Relaxed structures: Ni(001) on BeAl2O4(100) (olivine structure)

The metal film is strained to fit the substrate, and the learned potential PET-MAD placed it. DFT then relaxed the substrate's upper half and the film's two nearest planes, with the rest of the film rigid.

The substrate's slab alone (24 Al, 12 Be and 48 O atoms), relaxed in r2SCAN+rVV10:
84
Lattice="-5.464 0 0 0 -13.2464 0 0 0 26.1506" pbc="T T F"
O -2.651 -9.916 5.5
O -0.084 -9.916 5.5
Al -4.099 -9.101 5.519
O -2.651 -5.5 5.5
O -0.084 -5.501 5.5
Al -4.099 -4.686 5.519
O -2.651 -1.085 5.5
O -0.084 -1.085 5.5
Al -4.099 -0.271 5.519
Be -1.367 -9.162 6.069
Be -1.367 -4.747 6.069
Be -1.367 -0.331 6.069
O -1.367 -12.077 6.333
O -1.367 -7.661 6.333
O -1.367 -3.246 6.333
O -4.099 -12.097 6.449
O -4.099 -7.681 6.449
O -4.099 -3.266 6.449
Al -2.664 -11.068 7.04
Al -0.07 -11.068 7.04
Al -2.664 -6.652 7.04
Al -0.07 -6.652 7.04
Al -2.664 -2.237 7.04
Al -0.07 -2.237 7.04
O -1.367 -9.924 7.7
O -1.367 -5.509 7.7
O -1.367 -1.093 7.7
O -4.099 -10.069 7.851
O -4.099 -5.653 7.851
O -4.099 -1.238 7.851
Be -4.099 -12.945 8.078
Be -4.099 -8.529 8.078
Be -4.099 -4.114 8.078
O -5.369 -12.158 8.639
O -2.829 -12.158 8.639
O -5.369 -7.742 8.639
O -2.829 -7.742 8.639
O -5.369 -3.327 8.639
O -2.829 -3.327 8.639
Al -1.366 -13.223 9.202
Al -1.366 -8.807 9.202
Al -1.366 -4.392 9.202
Al -4.099 -11.02 9.655
Al -4.099 -6.605 9.655
Al -4.099 -2.189 9.655
O -2.637 -9.952 10.2
O -0.097 -9.952 10.2
O -2.637 -5.536 10.2
O -0.097 -5.537 10.2
O -2.637 -1.121 10.2
O -0.097 -1.121 10.2
Be -1.367 -10.739 10.757
Be -1.367 -6.324 10.757
Be -1.367 -1.909 10.757
O -1.367 -12.278 10.988
O -1.367 -7.863 10.988
O -1.367 -3.447 10.988
O -4.099 -12.137 11.142
O -4.099 -7.722 11.142
O -4.099 -3.306 11.142
Al -5.397 -8.864 11.8
Al -2.801 -8.864 11.8
Al -5.397 -4.448 11.8
Al -2.801 -4.448 11.8
Al -5.397 -0.033 11.8
Al -2.801 -0.033 11.8
O -1.367 -9.891 12.392
O -1.367 -5.476 12.392
O -1.367 -1.06 12.392
O -4.099 -9.873 12.506
O -4.099 -5.458 12.506
O -4.099 -1.042 12.506
Be -4.099 -11.373 12.776
Be -4.099 -6.958 12.776
Be -4.099 -2.542 12.776
O -5.383 -12.127 13.341
O -2.815 -12.127 13.341
Al -1.367 -11.313 13.319
O -5.383 -7.712 13.341
O -2.815 -7.712 13.341
Al -1.367 -6.898 13.319
O -5.383 -3.297 13.341
O -2.815 -3.297 13.341
Al -1.367 -2.482 13.319

The strained film alone (48 Ni atoms), relaxed in r2SCAN+rVV10:
48
Lattice="-5.464 0 0 0 -13.2464 0 0 0 26.1506" pbc="T T F"
Ni -1.026 -12.812 15.581
Ni -4.213 -11.708 15.581
Ni -1.937 -10.604 15.581
Ni -5.124 -9.501 15.581
Ni -2.847 -8.397 15.581
Ni -0.571 -7.293 15.581
Ni -3.758 -6.189 15.581
Ni -1.481 -5.085 15.581
Ni -4.669 -3.981 15.581
Ni -2.392 -2.877 15.581
Ni -0.115 -1.773 15.581
Ni -3.303 -0.67 15.581
Ni -2.62 -12.261 17.252
Ni -0.343 -11.157 17.252
Ni -3.53 -10.053 17.252
Ni -1.254 -8.949 17.252
Ni -4.441 -7.845 17.252
Ni -2.164 -6.741 17.252
Ni -5.352 -5.637 17.252
Ni -3.075 -4.533 17.252
Ni -0.798 -3.429 17.252
Ni -3.986 -2.326 17.252
Ni -1.709 -1.222 17.252
Ni -4.896 -0.118 17.252
Ni -1.027 -12.814 19.016
Ni -4.214 -11.71 19.016
Ni -1.938 -10.606 19.016
Ni -5.125 -9.502 19.016
Ni -2.848 -8.398 19.016
Ni -0.572 -7.294 19.016
Ni -3.759 -6.19 19.016
Ni -1.482 -5.087 19.016
Ni -4.67 -3.983 19.016
Ni -2.393 -2.879 19.016
Ni -0.116 -1.775 19.016
Ni -3.304 -0.671 19.016
Ni -2.621 -12.262 20.749
Ni -0.344 -11.158 20.749
Ni -3.532 -10.054 20.749
Ni -1.255 -8.95 20.749
Ni -4.442 -7.846 20.749
Ni -2.166 -6.742 20.749
Ni -5.353 -5.638 20.749
Ni -3.076 -4.535 20.749
Ni -0.8 -3.431 20.749
Ni -3.987 -2.327 20.749
Ni -1.71 -1.223 20.749
Ni -4.897 -0.119 20.749
